Relaxed structures: I4/mmm WSi2(001) on I4/mmm La2O2Te(101)

11 cells of WSi2(001) on 4 of La2O2Te(101), with [210] along [1-1-1]; the film is strained by +1.3% and −1.5% in the plane and +0.2% along its normal. The learned potential PET-MAD placed the film on the substrate, for up to three pairs of terminations. DFT then relaxed up to 6 Å on each side of the interface, with the rest of the substrate held and the rest of the film rigid, and the same atoms of each slab alone.

The interface (40 La, 40 O, 66 Si, 20 Te and 33 W atoms), relaxed in r2SCAN+rVV10:
199
Lattice="2.0565 6.8511 0 -14.3955 6.8511 0 0 0 44.8" pbc="T T F"
La 0 0.404 7.019
La -10.283 7.255 7.019
La -6.17 7.255 7.019
La -2.057 7.255 7.019
O -2.057 1.404 7.156
O -12.339 8.255 7.156
O -8.226 8.255 7.156
O -4.113 8.255 7.156
Te -8.225 4.809 8.079
Te -4.112 4.809 8.079
Te 0.001 4.809 8.079
Te -10.282 11.66 8.079
O 0 1.133 9.119
O -10.282 7.984 9.119
O -6.169 7.984 9.119
O -2.056 7.984 9.119
La -2.056 2.303 9.37
La -12.339 9.154 9.37
La -8.226 9.154 9.37
La -4.113 9.154 9.37
La -10.283 6.239 10.754
La -6.17 6.239 10.754
La -2.057 6.239 10.754
La -12.339 13.09 10.754
O -12.339 7.429 11.055
O -8.226 7.429 11.055
O -4.113 7.429 11.055
O 0 7.429 11.055
Te -4.113 3.704 12.028
Te 0 3.704 12.028
Te -10.283 10.555 12.028
Te -6.169 10.555 12.028
O -10.283 6.821 13.008
O -6.169 6.821 13.008
O -2.056 6.821 13.008
O -12.339 13.672 13.008
La -2.057 1.11 13.367
La -12.339 7.961 13.367
La -8.226 7.961 13.367
La -4.113 7.961 13.367
La -10.283 5.063 14.611
La -6.169 5.063 14.611
La -2.057 5.063 14.611
La -12.339 11.914 14.611
O -12.339 6.203 14.97
O -8.226 6.203 14.97
O -4.113 6.203 14.97
O 0 6.203 14.97
Te -4.113 2.469 15.951
Te 0 2.469 15.951
Te -10.283 9.32 15.951
Te -6.169 9.32 15.951
O -10.282 5.586 16.932
O -6.17 5.586 16.932
O -2.057 5.586 16.932
O -12.339 12.437 16.932
La -12.339 6.726 17.291
La -8.226 6.726 17.291
La -4.113 6.726 17.291
La 0 6.726 17.291
La -6.169 3.829 18.535
La -2.056 3.829 18.535
La -12.339 10.68 18.535
La -8.226 10.68 18.535
O -8.226 4.969 18.893
O -4.113 4.969 18.893
O 0 4.969 18.893
O -10.283 11.82 18.893
Te 0 1.235 19.874
Te -10.282 8.086 19.874
Te -6.17 8.086 19.874
Te -2.057 8.086 19.874
O -6.169 4.377 20.828
O -8.224 11.218 20.817
O -12.339 11.295 20.843
O -2.045 4.445 20.86
La -4.179 5.561 21.136
La 0.001 5.565 21.103
La -8.231 5.554 21.174
La -10.206 12.383 21.151
La -8.218 9.47 22.533
La -12.316 9.564 22.533
La -4.127 9.57 22.605
La -2.039 2.798 22.656
O -10.268 10.678 22.748
O -6.184 10.669 22.743
O -4.103 3.88 22.764
O 0.026 3.955 22.776
Te -6.129 7.024 23.723
Te -10.41 6.954 23.761
O -2.034 3.809 24.649
O -12.302 10.473 24.601
O -6.191 3.644 24.687
O -8.222 10.257 24.705
Te 0.01 0.605 24.918
Te -1.967 7.42 24.873
La -8.27 4.523 24.978
La 0.109 4.624 25.031
La -4.147 4.702 24.974
La -10.221 11.283 25.026
Si -0.432 0.951 27.501
Si -1.61 7.259 27.501
Si -10.96 5.494 27.629
Si -7.869 6.117 27.645
Si -4.782 6.64 27.596
Si -11.643 8.549 27.603
Si -5.274 9.735 27.623
Si -4.179 3.416 27.689
Si -1.109 4.081 27.7
Si -8.437 9.178 27.654
Si -12.239 11.626 27.659
W 0.281 6.026 28.829
W -12.928 6.656 28.841
W -2.3 2.211 28.896
W 0.833 2.876 28.882
W -6.044 4.776 28.897
W -2.887 5.394 28.884
W -9.749 7.304 28.931
W -6.601 7.913 28.921
W -3.446 8.479 28.893
W -10.34 10.381 28.866
W -7.134 11.022 28.881
Si -0.428 1.002 30.142
Si -11.064 5.403 30.142
Si -11.65 8.53 30.138
Si -12.219 11.623 30.132
Si -4.184 3.513 30.157
Si -1.02 4.134 30.154
Si -7.897 6.029 30.162
Si -4.751 6.63 30.151
Si -1.575 7.235 30.151
Si -8.456 9.173 30.166
Si -5.285 9.772 30.155
Si -2.309 2.265 31.46
Si 0.87 2.897 31.452
Si -6.044 4.774 31.46
Si -2.874 5.392 31.458
Si 0.31 6.015 31.454
Si -12.95 6.643 31.451
Si -9.777 7.27 31.463
Si -6.601 7.89 31.468
Si -3.43 8.499 31.464
Si -10.343 10.38 31.456
Si -7.158 11.011 31.464
W -0.435 1.034 32.756
W -4.174 3.525 32.756
W -0.996 4.148 32.756
W -11.091 5.394 32.756
W -7.913 6.017 32.756
W -4.735 6.639 32.756
W -1.556 7.262 32.756
W -11.652 8.508 32.756
W -8.474 9.131 32.756
W -5.296 9.754 32.756
W -12.213 11.622 32.756
Si -2.304 2.278 34.047
Si -6.043 4.77 34.047
Si -2.865 5.393 34.047
Si 0.314 6.015 34.047
Si -12.96 6.638 34.047
Si -9.782 7.261 34.047
Si -6.604 7.884 34.047
Si -3.425 8.507 34.047
Si -13.521 9.752 34.047
Si -10.343 10.375 34.047
Si -7.165 10.998 34.047
Si -0.433 1.033 35.352
Si -4.172 3.524 35.352
Si -0.993 4.147 35.352
Si -11.089 5.392 35.352
Si -7.911 6.015 35.352
Si -4.733 6.638 35.352
Si -1.554 7.261 35.352
Si -11.65 8.507 35.352
Si -8.472 9.129 35.352
Si -5.293 9.752 35.352
Si -12.211 11.621 35.352
W -2.303 2.28 36.601
W -6.042 4.771 36.601
W -2.864 5.394 36.601
W 0.314 6.017 36.601
W -12.959 6.639 36.601
W -9.781 7.262 36.601
W -6.603 7.885 36.601
W -3.425 8.508 36.601
W -13.52 9.754 36.601
W -10.342 10.376 36.601
W -7.164 10.999 36.601
Si -0.43 1.033 37.883
Si -4.17 3.524 37.883
Si -0.991 4.147 37.883
Si -11.087 5.393 37.883
Si -7.909 6.016 37.883
Si -4.731 6.638 37.883
Si -1.552 7.261 37.883
Si -11.648 8.507 37.883
Si -8.47 9.13 37.883
Si -5.291 9.753 37.883
Si -12.209 11.621 37.883

The strained slab of I4/mmm WSi2(001) alone (66 Si and 33 W atoms), relaxed in r2SCAN+rVV10:
99
Lattice="2.0565 6.8511 0 -14.3955 6.8511 0 0 0 24" pbc="T T F"
Si -0.42 1.058 6.893
Si -4.159 3.549 6.893
Si -0.981 4.172 6.893
Si -11.076 5.417 6.893
Si -7.898 6.04 6.893
Si -4.72 6.663 6.893
Si -1.542 7.286 6.893
Si -11.637 8.531 6.893
Si -8.459 9.154 6.893
Si -5.281 9.777 6.893
Si -12.198 11.646 6.893
W -2.29 2.304 8.124
W -6.029 4.795 8.124
W -2.85 5.418 8.124
W 0.328 6.04 8.124
W -12.946 6.663 8.124
W -9.768 7.286 8.124
W -6.589 7.909 8.124
W -3.411 8.532 8.124
W -13.507 9.777 8.124
W -10.329 10.4 8.124
W -7.15 11.023 8.124
Si -0.42 1.058 9.4
Si -4.159 3.549 9.4
Si -0.981 4.172 9.4
Si -11.076 5.417 9.4
Si -7.898 6.04 9.4
Si -4.72 6.663 9.4
Si -1.542 7.286 9.4
Si -11.637 8.531 9.4
Si -8.459 9.154 9.4
Si -5.281 9.777 9.4
Si -12.198 11.646 9.4
Si -2.289 2.302 10.705
Si -6.028 4.794 10.705
Si -2.85 5.416 10.705
Si 0.328 6.039 10.705
Si -12.946 6.662 10.705
Si -9.767 7.285 10.705
Si -6.589 7.908 10.705
Si -3.411 8.53 10.705
Si -13.507 9.776 10.705
Si -10.328 10.399 10.705
Si -7.15 11.022 10.705
W -0.42 1.057 12
W -4.159 3.548 12
W -0.98 4.171 12
W -11.076 5.416 12
W -7.898 6.039 12
W -4.719 6.662 12
W -1.541 7.285 12
W -11.637 8.531 12
W -8.459 9.153 12
W -5.28 9.776 12
W -12.198 11.645 12
Si -2.288 2.301 13.29
Si -6.028 4.792 13.29
Si -2.849 5.415 13.29
Si 0.329 6.038 13.29
Si -12.945 6.661 13.29
Si -9.767 7.284 13.29
Si -6.588 7.907 13.29
Si -3.41 8.529 13.29
Si -13.506 9.775 13.29
Si -10.328 10.398 13.29
Si -7.149 11.021 13.29
Si -0.417 1.055 14.595
Si -4.157 3.547 14.595
Si -0.978 4.169 14.595
Si -11.074 5.415 14.595
Si -7.896 6.038 14.595
Si -4.717 6.661 14.595
Si -1.539 7.284 14.595
Si -11.635 8.529 14.595
Si -8.457 9.152 14.595
Si -5.278 9.775 14.595
Si -12.196 11.643 14.595
W -2.288 2.302 15.845
W -6.027 4.794 15.845
W -2.849 5.417 15.845
W 0.33 6.039 15.845
W -12.944 6.662 15.845
W -9.766 7.285 15.845
W -6.588 7.908 15.845
W -3.409 8.531 15.845
W -13.505 9.776 15.845
W -10.327 10.399 15.845
W -7.149 11.022 15.845
Si -0.415 1.056 17.126
Si -4.154 3.547 17.126
Si -0.976 4.17 17.126
Si -11.072 5.416 17.126
Si -7.893 6.038 17.126
Si -4.715 6.661 17.126
Si -1.537 7.284 17.126
Si -11.633 8.53 17.126
Si -8.454 9.152 17.126
Si -5.276 9.775 17.126
Si -12.193 11.644 17.126
